Relaxed structures from a DFT study of CH2CNC adsorbed on Ru(0001) precovered with 7.9 CH per nm²

They can include metastable forms and reference structures, such as a clean host or a free molecule. Learned potentials proposed many of the starting structures, and made any amorphous part.

A slab (C8H8Ru64), relaxed in rev-vdW-DF2 with the first 32 atoms held:
80
Lattice="10.8425 0 0 -5.4212 9.3898 0 0 0 22.5" pbc="T T F"
Ru 0 1.565 6
Ru 2.711 1.565 6
Ru 5.421 1.565 6
Ru 8.132 1.565 6
Ru -1.355 3.912 6
Ru 1.355 3.912 6
Ru 4.066 3.912 6
Ru 6.777 3.912 6
Ru -2.711 6.26 6
Ru 0 6.26 6
Ru 2.711 6.26 6
Ru 5.421 6.26 6
Ru -4.066 8.607 6
Ru -1.355 8.607 6
Ru 1.355 8.607 6
Ru 4.066 8.607 6
Ru 1.355 0.783 8.138
Ru 4.066 0.783 8.138
Ru 6.777 0.783 8.138
Ru 9.487 0.783 8.138
Ru 0 3.13 8.138
Ru 2.711 3.13 8.138
Ru 5.421 3.13 8.138
Ru 8.132 3.13 8.138
Ru -1.355 5.477 8.138
Ru 1.355 5.477 8.138
Ru 4.066 5.477 8.138
Ru 6.777 5.477 8.138
Ru -2.711 7.825 8.138
Ru 0 7.825 8.138
Ru 2.711 7.825 8.138
Ru 5.421 7.825 8.138
Ru 2.707 1.557 10.242
Ru 8.125 1.566 10.25
Ru 1.349 3.907 10.24
Ru -4.055 8.595 10.25
Ru 4.067 8.594 10.247
Ru 0.017 1.567 10.254
Ru 5.43 1.565 10.258
Ru -1.356 3.924 10.252
Ru 4.066 3.908 10.275
Ru 6.784 3.906 10.274
Ru -2.706 6.26 10.285
Ru 0.007 6.259 10.284
Ru 2.719 6.262 10.255
Ru 5.425 6.269 10.273
Ru -1.355 8.605 10.287
Ru 1.351 8.598 10.27
Ru 9.498 0.783 12.314
Ru 0.007 7.825 12.328
Ru 1.323 0.723 12.406
Ru 6.836 0.731 12.403
Ru 4.066 0.753 12.448
Ru -0.063 3.122 12.405
Ru 8.196 3.087 12.404
Ru -1.291 5.465 12.399
Ru -2.695 7.881 12.398
Ru 2.7 7.89 12.405
Ru 5.419 7.891 12.405
Ru 2.693 3.115 12.528
Ru 5.436 3.117 12.53
Ru 1.335 5.485 12.451
Ru 4.066 5.49 12.531
Ru 6.807 5.491 12.516
C 2.657 1.428 13.71
C 5.488 1.405 13.704
C 1.215 3.922 13.709
C 6.904 3.864 13.719
C -2.549 6.351 13.659
C 2.612 6.387 13.708
C 5.448 6.383 13.722
C 4.063 3.902 13.792
H 2.608 1.397 14.809
H 5.545 1.38 14.803
H 7.008 3.815 14.813
H 1.162 3.894 14.808
H -2.472 6.393 14.757
H 2.621 6.446 14.807
H 5.456 6.494 14.817
H 4.063 3.903 14.892

A slab (C8H8Ru64), relaxed in rev-vdW-DF2 with the first 32 atoms held:
80
Lattice="10.8425 0 0 -5.4212 9.3898 0 0 0 22.5" pbc="T T F"
Ru 0 1.565 6
Ru 2.711 1.565 6
Ru 5.421 1.565 6
Ru 8.132 1.565 6
Ru -1.355 3.912 6
Ru 1.355 3.912 6
Ru 4.066 3.912 6
Ru 6.777 3.912 6
Ru -2.711 6.26 6
Ru 0 6.26 6
Ru 2.711 6.26 6
Ru 5.421 6.26 6
Ru -4.066 8.607 6
Ru -1.355 8.607 6
Ru 1.355 8.607 6
Ru 4.066 8.607 6
Ru 1.355 0.783 8.138
Ru 4.066 0.783 8.138
Ru 6.777 0.783 8.138
Ru 9.487 0.783 8.138
Ru 0 3.13 8.138
Ru 2.711 3.13 8.138
Ru 5.421 3.13 8.138
Ru 8.132 3.13 8.138
Ru -1.355 5.477 8.138
Ru 1.355 5.477 8.138
Ru 4.066 5.477 8.138
Ru 6.777 5.477 8.138
Ru -2.711 7.825 8.138
Ru 0 7.825 8.138
Ru 2.711 7.825 8.138
Ru 5.421 7.825 8.138
Ru 5.431 1.546 10.231
Ru -2.693 6.262 10.235
Ru 2.703 6.266 10.222
Ru 1.367 8.609 10.248
Ru 0.027 1.574 10.275
Ru 2.704 1.56 10.263
Ru 8.135 1.561 10.255
Ru -1.357 3.93 10.271
Ru 1.357 3.915 10.251
Ru 4.055 3.903 10.258
Ru 6.782 3.908 10.273
Ru 0.004 6.257 10.273
Ru 5.427 6.264 10.264
Ru -4.038 8.596 10.261
Ru -1.355 8.608 10.279
Ru 4.062 8.607 10.26
Ru 9.519 0.794 12.319
Ru 8.172 3.081 12.32
Ru 5.417 7.882 12.318
Ru 1.291 0.711 12.412
Ru -0.1 3.112 12.412
Ru -1.338 5.443 12.412
Ru 4.115 5.447 12.442
Ru 6.72 5.434 12.442
Ru 4.061 0.793 12.532
Ru 6.804 0.811 12.468
Ru 2.662 3.108 12.452
Ru 5.421 3.176 12.453
Ru 1.361 5.474 12.46
Ru -2.73 7.8 12.479
Ru 0.009 7.819 12.467
Ru 2.738 7.82 12.465
C 2.601 1.54 13.697
C 1.241 3.89 13.678
C -2.734 6.162 13.683
C 2.782 6.245 13.723
C -1.36 8.543 13.747
C 1.409 8.622 13.722
C 5.498 1.65 13.752
C 5.411 4.699 13.808
H 2.457 1.504 14.788
H 1.189 3.809 14.775
H -2.607 6.112 14.777
H 2.741 6.211 14.822
H -1.348 8.514 14.847
H 1.345 8.609 14.82
H 5.489 1.629 14.852
H 5.412 4.702 14.907

A slab (C8H8Ru64), relaxed in rev-vdW-DF2 with the first 32 atoms held:
80
Lattice="10.8425 0 0 -5.4212 9.3898 0 0 0 22.5" pbc="T T F"
Ru 0 1.565 6
Ru 2.711 1.565 6
Ru 5.421 1.565 6
Ru 8.132 1.565 6
Ru -1.355 3.912 6
Ru 1.355 3.912 6
Ru 4.066 3.912 6
Ru 6.777 3.912 6
Ru -2.711 6.26 6
Ru 0 6.26 6
Ru 2.711 6.26 6
Ru 5.421 6.26 6
Ru -4.066 8.607 6
Ru -1.355 8.607 6
Ru 1.355 8.607 6
Ru 4.066 8.607 6
Ru 1.355 0.783 8.138
Ru 4.066 0.783 8.138
Ru 6.777 0.783 8.138
Ru 9.487 0.783 8.138
Ru 0 3.13 8.138
Ru 2.711 3.13 8.138
Ru 5.421 3.13 8.138
Ru 8.132 3.13 8.138
Ru -1.355 5.477 8.138
Ru 1.355 5.477 8.138
Ru 4.066 5.477 8.138
Ru 6.777 5.477 8.138
Ru -2.711 7.825 8.138
Ru 0 7.825 8.138
Ru 2.711 7.825 8.138
Ru 5.421 7.825 8.138
Ru 2.712 1.561 10.239
Ru 1.363 3.913 10.239
Ru -4.062 8.608 10.238
Ru 4.069 8.601 10.239
Ru 0.007 1.561 10.254
Ru 5.425 1.564 10.267
Ru 8.12 1.568 10.261
Ru -1.365 3.921 10.261
Ru 4.062 3.906 10.268
Ru 6.79 3.905 10.272
Ru -2.708 6.257 10.267
Ru 0.01 6.269 10.283
Ru 2.709 6.261 10.255
Ru 5.424 6.266 10.268
Ru -1.362 8.611 10.284
Ru 1.352 8.594 10.283
Ru 9.464 0.781 12.316
Ru -0.01 3.15 12.316
Ru -0.006 7.828 12.335
Ru 6.84 0.725 12.405
Ru 8.219 3.08 12.411
Ru 1.296 5.435 12.401
Ru -1.274 5.452 12.405
Ru 2.717 7.898 12.401
Ru 1.353 0.784 12.457
Ru 4.065 0.764 12.451
Ru 2.7 3.127 12.466
Ru 5.442 3.109 12.521
Ru 4.06 5.481 12.529
Ru 6.805 5.469 12.521
Ru -2.695 7.835 12.451
Ru 5.419 7.835 12.466
C 2.552 6.351 13.648
C 5.484 1.402 13.703
C 2.675 1.572 13.731
C 6.903 3.839 13.71
C -2.538 6.287 13.703
C -4.09 8.635 13.732
C 4.03 3.891 13.768
C 5.422 6.301 13.768
H 2.479 6.394 14.746
H 5.542 1.383 14.802
H 2.75 1.539 14.828
H 7.013 3.776 14.804
H -2.493 6.246 14.802
H -4.024 8.587 14.828
H 4.025 3.849 14.867
H 5.455 6.326 14.867

A slab (C8H8Ru64), relaxed in rev-vdW-DF2 with the first 32 atoms held:
80
Lattice="10.8425 0 0 -5.4212 9.3898 0 0 0 22.5" pbc="T T F"
Ru 0 1.565 6
Ru 2.711 1.565 6
Ru 5.421 1.565 6
Ru 8.132 1.565 6
Ru -1.355 3.912 6
Ru 1.355 3.912 6
Ru 4.066 3.912 6
Ru 6.777 3.912 6
Ru -2.711 6.26 6
Ru 0 6.26 6
Ru 2.711 6.26 6
Ru 5.421 6.26 6
Ru -4.066 8.607 6
Ru -1.355 8.607 6
Ru 1.355 8.607 6
Ru 4.066 8.607 6
Ru 1.355 0.783 8.138
Ru 4.066 0.783 8.138
Ru 6.777 0.783 8.138
Ru 9.487 0.783 8.138
Ru 0 3.13 8.138
Ru 2.711 3.13 8.138
Ru 5.421 3.13 8.138
Ru 8.132 3.13 8.138
Ru -1.355 5.477 8.138
Ru 1.355 5.477 8.138
Ru 4.066 5.477 8.138
Ru 6.777 5.477 8.138
Ru -2.711 7.825 8.138
Ru 0 7.825 8.138
Ru 2.711 7.825 8.138
Ru 5.421 7.825 8.138
Ru -0.005 1.545 10.216
Ru 2.709 1.556 10.241
Ru 4.067 3.914 10.248
Ru -2.712 6.27 10.247
Ru 2.72 6.273 10.234
Ru 5.416 1.575 10.272
Ru 8.145 1.563 10.252
Ru -1.364 3.9 10.264
Ru 1.372 3.894 10.254
Ru 6.788 3.922 10.261
Ru 0.015 6.27 10.277
Ru 5.424 6.258 10.291
Ru -4.058 8.601 10.266
Ru -1.368 8.596 10.272
Ru 1.361 8.591 10.265
Ru 4.067 8.6 10.256
Ru 6.782 0.754 12.317
Ru 0.001 7.895 12.329
Ru 4.117 0.729 12.41
Ru 9.448 0.769 12.404
Ru 8.126 3.079 12.402
Ru -0.01 3.186 12.446
Ru 1.312 5.44 12.444
Ru -1.281 5.464 12.442
Ru -2.687 7.856 12.411
Ru 2.685 7.894 12.41
Ru 5.424 7.861 12.405
Ru 1.346 0.774 12.456
Ru 2.757 3.108 12.452
Ru 5.433 3.136 12.457
Ru 4.043 5.486 12.532
Ru 6.815 5.482 12.532
C 2.764 1.476 13.682
C -0.076 1.566 13.682
C 6.842 3.8 13.721
C -2.577 6.336 13.707
C 2.592 6.36 13.697
C 5.436 6.367 13.728
C 4.064 3.864 13.756
C 0.002 4.684 13.809
H 2.853 1.474 14.78
H -0.111 1.557 14.782
H 6.893 3.78 14.82
H -2.569 6.426 14.804
H 2.587 6.45 14.795
H 5.439 6.472 14.824
H 4.094 3.83 14.856
H 0 4.694 14.908

A slab (C11H10NRu64), relaxed in rev-vdW-DF2 with the first 32 atoms held:
86
Lattice="10.8425 0 0 -5.4212 9.3898 0 0 0 22.5" pbc="T T F"
Ru 0 1.565 6
Ru 2.711 1.565 6
Ru 5.421 1.565 6
Ru 8.132 1.565 6
Ru -1.355 3.912 6
Ru 1.355 3.912 6
Ru 4.066 3.912 6
Ru 6.777 3.912 6
Ru -2.711 6.26 6
Ru 0 6.26 6
Ru 2.711 6.26 6
Ru 5.421 6.26 6
Ru -4.066 8.607 6
Ru -1.355 8.607 6
Ru 1.355 8.607 6
Ru 4.066 8.607 6
Ru 1.355 0.783 8.138
Ru 4.066 0.783 8.138
Ru 6.777 0.783 8.138
Ru 9.487 0.783 8.138
Ru 0 3.13 8.138
Ru 2.711 3.13 8.138
Ru 5.421 3.13 8.138
Ru 8.132 3.13 8.138
Ru -1.355 5.477 8.138
Ru 1.355 5.477 8.138
Ru 4.066 5.477 8.138
Ru 6.777 5.477 8.138
Ru -2.711 7.825 8.138
Ru 0 7.825 8.138
Ru 2.711 7.825 8.138
Ru 5.421 7.825 8.138
Ru -0.002 1.565 10.243
Ru 2.728 1.576 10.229
Ru 8.116 1.569 10.237
Ru 5.427 6.235 10.234
Ru 4.06 8.593 10.247
Ru 5.421 1.558 10.256
Ru -1.349 3.893 10.252
Ru 1.374 3.914 10.281
Ru 4.057 3.913 10.277
Ru 6.792 3.898 10.269
Ru -2.731 6.256 10.254
Ru 0.026 6.265 10.269
Ru 2.722 6.266 10.251
Ru -4.047 8.609 10.268
Ru -1.359 8.619 10.25
Ru 1.348 8.606 10.257
Ru -1.398 5.523 12.309
Ru -2.695 7.817 12.304
Ru 9.514 0.716 12.438
Ru 0.059 3.138 12.365
Ru -0.038 7.838 12.376
Ru 2.681 7.837 12.366
Ru 5.445 7.883 12.441
Ru 4.053 0.749 12.469
Ru 1.302 0.765 12.453
Ru 6.79 0.751 12.466
Ru 2.686 3.119 12.489
Ru 5.431 3.127 12.539
Ru 1.303 5.477 12.518
Ru 4.054 5.496 12.53
Ru 6.772 5.501 12.455
Ru 8.174 3.117 12.586
C 2.645 1.501 13.74
C -1.166 3.969 13.677
C 2.669 6.365 13.706
C 5.497 6.366 13.746
C -0.003 0.004 13.807
C 8.179 1.409 13.763
C 5.418 1.463 13.75
C 4.02 3.905 13.775
C 6.806 3.968 13.781
C -0.017 5.95 14.073
N -1.046 5.075 14.443
C -0.075 7.315 14.53
H 2.691 1.525 14.839
H 2.651 6.448 14.803
H 5.488 6.351 14.846
H 10.831 0.001 14.906
H 8.176 1.414 14.863
H 5.418 1.488 14.851
H 4.007 3.886 14.874
H 6.775 4.031 14.878
H 0.849 7.789 14.873
H -0.965 7.591 15.111

A slab (C11H10NRu64), relaxed in rev-vdW-DF2 with the first 32 atoms held:
86
Lattice="10.8425 0 0 -5.4212 9.3898 0 0 0 22.5" pbc="T T F"
Ru 0 1.565 6
Ru 2.711 1.565 6
Ru 5.421 1.565 6
Ru 8.132 1.565 6
Ru -1.355 3.912 6
Ru 1.355 3.912 6
Ru 4.066 3.912 6
Ru 6.777 3.912 6
Ru -2.711 6.26 6
Ru 0 6.26 6
Ru 2.711 6.26 6
Ru 5.421 6.26 6
Ru -4.066 8.607 6
Ru -1.355 8.607 6
Ru 1.355 8.607 6
Ru 4.066 8.607 6
Ru 1.355 0.783 8.138
Ru 4.066 0.783 8.138
Ru 6.777 0.783 8.138
Ru 9.487 0.783 8.138
Ru 0 3.13 8.138
Ru 2.711 3.13 8.138
Ru 5.421 3.13 8.138
Ru 8.132 3.13 8.138
Ru -1.355 5.477 8.138
Ru 1.355 5.477 8.138
Ru 4.066 5.477 8.138
Ru 6.777 5.477 8.138
Ru -2.711 7.825 8.138
Ru 0 7.825 8.138
Ru 2.711 7.825 8.138
Ru 5.421 7.825 8.138
Ru -0.013 1.554 10.246
Ru 5.416 1.561 10.247
Ru -1.355 3.905 10.219
Ru 4.081 3.92 10.241
Ru -4.052 8.59 10.222
Ru -1.366 8.615 10.235
Ru 4.075 8.595 10.235
Ru 2.728 1.555 10.259
Ru 8.144 1.567 10.261
Ru 1.365 3.933 10.291
Ru 6.783 3.884 10.271
Ru -2.732 6.262 10.257
Ru 0.021 6.26 10.274
Ru 2.721 6.264 10.254
Ru 5.429 6.258 10.263
Ru 1.353 8.596 10.278
Ru -1.394 5.513 12.316
Ru 4.099 0.747 12.383
Ru 9.476 0.717 12.394
Ru 1.357 0.833 12.449
Ru 6.78 0.753 12.448
Ru 0.085 3.111 12.42
Ru -0.055 7.828 12.386
Ru 2.731 7.85 12.379
Ru -2.687 7.856 12.384
Ru 2.673 3.094 12.451
Ru 5.415 3.11 12.545
Ru 1.29 5.506 12.515
Ru 4.045 5.473 12.519
Ru 6.767 5.467 12.458
Ru 5.433 7.855 12.468
Ru 8.172 3.112 12.594
C 5.381 1.421 13.728
C 8.18 1.375 13.737
C -1.187 3.973 13.7
C 5.453 6.303 13.737
C 2.672 6.36 13.7
C -3.995 8.653 13.691
C 1.368 2.334 13.802
C 3.985 3.864 13.768
C 6.797 3.951 13.79
C -0.027 5.949 14.085
N -1.06 5.076 14.461
C -0.067 7.311 14.547
H 8.225 1.341 14.836
H 5.332 1.396 14.828
H 5.477 6.298 14.838
H 2.664 6.447 14.797
H -3.893 8.568 14.785
H 1.339 2.355 14.9
H 3.952 3.864 14.867
H 6.763 4.009 14.887
H 0.867 7.78 14.868
H -0.944 7.601 15.14

A slab (C11H10NRu64), relaxed in rev-vdW-DF2 with the first 32 atoms held:
86
Lattice="10.8425 0 0 -5.4212 9.3898 0 0 0 22.5" pbc="T T F"
Ru 0 1.565 6
Ru 2.711 1.565 6
Ru 5.421 1.565 6
Ru 8.132 1.565 6
Ru -1.355 3.912 6
Ru 1.355 3.912 6
Ru 4.066 3.912 6
Ru 6.777 3.912 6
Ru -2.711 6.26 6
Ru 0 6.26 6
Ru 2.711 6.26 6
Ru 5.421 6.26 6
Ru -4.066 8.607 6
Ru -1.355 8.607 6
Ru 1.355 8.607 6
Ru 4.066 8.607 6
Ru 1.355 0.783 8.138
Ru 4.066 0.783 8.138
Ru 6.777 0.783 8.138
Ru 9.487 0.783 8.138
Ru 0 3.13 8.138
Ru 2.711 3.13 8.138
Ru 5.421 3.13 8.138
Ru 8.132 3.13 8.138
Ru -1.355 5.477 8.138
Ru 1.355 5.477 8.138
Ru 4.066 5.477 8.138
Ru 6.777 5.477 8.138
Ru -2.711 7.825 8.138
Ru 0 7.825 8.138
Ru 2.711 7.825 8.138
Ru 5.421 7.825 8.138
Ru 8.128 1.575 10.246
Ru -1.353 3.909 10.221
Ru 4.074 3.917 10.239
Ru 2.727 6.245 10.236
Ru -2.728 6.254 10.247
Ru -4.053 8.592 10.219
Ru -1.36 8.615 10.232
Ru 4.081 8.598 10.235
Ru -0.013 1.546 10.259
Ru 2.73 1.552 10.259
Ru 5.415 1.567 10.255
Ru 1.361 3.931 10.3
Ru 6.792 3.897 10.283
Ru 0.019 6.264 10.263
Ru 5.417 6.252 10.261
Ru 1.363 8.605 10.276
Ru -1.383 5.53 12.315
Ru 4.093 0.742 12.386
Ru 0.074 3.104 12.434
Ru 6.755 5.509 12.394
Ru -2.7 7.839 12.375
Ru -0.038 7.837 12.377
Ru 2.738 7.808 12.441
Ru 1.379 0.826 12.454
Ru 6.772 0.781 12.458
Ru 9.447 0.752 12.453
Ru 2.655 3.092 12.455
Ru 5.404 3.13 12.538
Ru 1.296 5.509 12.511
Ru 4.035 5.462 12.455
Ru 5.439 7.83 12.464
Ru 8.164 3.138 12.587
C 5.366 1.445 13.727
C 3.984 3.904 13.744
C -1.191 3.99 13.697
C 6.765 4.038 13.745
C 2.703 6.27 13.726
C -3.979 8.597 13.692
C 4.082 8.592 13.73
C 8.132 1.487 13.768
C 1.365 2.314 13.809
C -0.019 5.958 14.079
N -1.06 5.094 14.457
C -0.045 7.321 14.539
H 5.313 1.418 14.827
H 3.928 3.938 14.841
H 6.754 4.168 14.838
H 2.728 6.26 14.826
H -3.936 8.589 14.793
H 4.06 8.585 14.83
H 8.112 1.442 14.866
H 1.34 2.331 14.908
H 0.897 7.771 14.863
H -0.923 7.621 15.126

A slab (C8H8Ru64), relaxed in rev-vdW-DF2 with the first 32 atoms held:
80
Lattice="10.8425 0 0 -5.4212 9.3898 0 0 0 22.5" pbc="T T F"
Ru 0 1.565 6
Ru 2.711 1.565 6
Ru 5.421 1.565 6
Ru 8.132 1.565 6
Ru -1.355 3.912 6
Ru 1.355 3.912 6
Ru 4.066 3.912 6
Ru 6.777 3.912 6
Ru -2.711 6.26 6
Ru 0 6.26 6
Ru 2.711 6.26 6
Ru 5.421 6.26 6
Ru -4.066 8.607 6
Ru -1.355 8.607 6
Ru 1.355 8.607 6
Ru 4.066 8.607 6
Ru 1.355 0.783 8.138
Ru 4.066 0.783 8.138
Ru 6.777 0.783 8.138
Ru 9.487 0.783 8.138
Ru 0 3.13 8.138
Ru 2.711 3.13 8.138
Ru 5.421 3.13 8.138
Ru 8.132 3.13 8.138
Ru -1.355 5.477 8.138
Ru 1.355 5.477 8.138
Ru 4.066 5.477 8.138
Ru 6.777 5.477 8.138
Ru -2.711 7.825 8.138
Ru 0 7.825 8.138
Ru 2.711 7.825 8.138
Ru 5.421 7.825 8.138
Ru 2.732 1.57 10.229
Ru 8.122 1.571 10.231
Ru 5.428 6.239 10.234
Ru 0.006 1.57 10.269
Ru 5.429 1.56 10.271
Ru -1.359 3.918 10.258
Ru 1.377 3.909 10.256
Ru 4.053 3.916 10.277
Ru 6.791 3.912 10.261
Ru -2.71 6.25 10.263
Ru 0.017 6.265 10.271
Ru 2.713 6.26 10.26
Ru -4.054 8.606 10.264
Ru -1.352 8.615 10.268
Ru 1.351 8.603 10.263
Ru 4.061 8.597 10.251
Ru 0.004 3.192 12.317
Ru -1.335 5.493 12.322
Ru -2.666 7.788 12.319
Ru -0.036 7.823 12.326
Ru 9.526 0.738 12.444
Ru 1.309 0.755 12.447
Ru 1.275 5.439 12.405
Ru 2.664 7.854 12.387
Ru 5.441 7.881 12.442
Ru 4.051 0.746 12.475
Ru 6.798 0.75 12.473
Ru 2.681 3.118 12.479
Ru 5.423 3.13 12.53
Ru 8.177 3.141 12.473
Ru 4.05 5.501 12.532
Ru 6.795 5.503 12.471
C 2.636 1.511 13.737
C 5.426 1.46 13.75
C 8.217 1.527 13.729
C 6.865 3.952 13.748
C 2.549 6.336 13.659
C 5.485 6.358 13.748
C 0.004 0.001 13.807
C 4.016 3.906 13.769
H 2.681 1.53 14.836
H 5.423 1.497 14.849
H 8.168 1.554 14.828
H 6.832 3.939 14.847
H 5.48 6.344 14.848
H 2.46 6.366 14.757
H 3.999 3.871 14.868
H -5.416 9.386 14.906
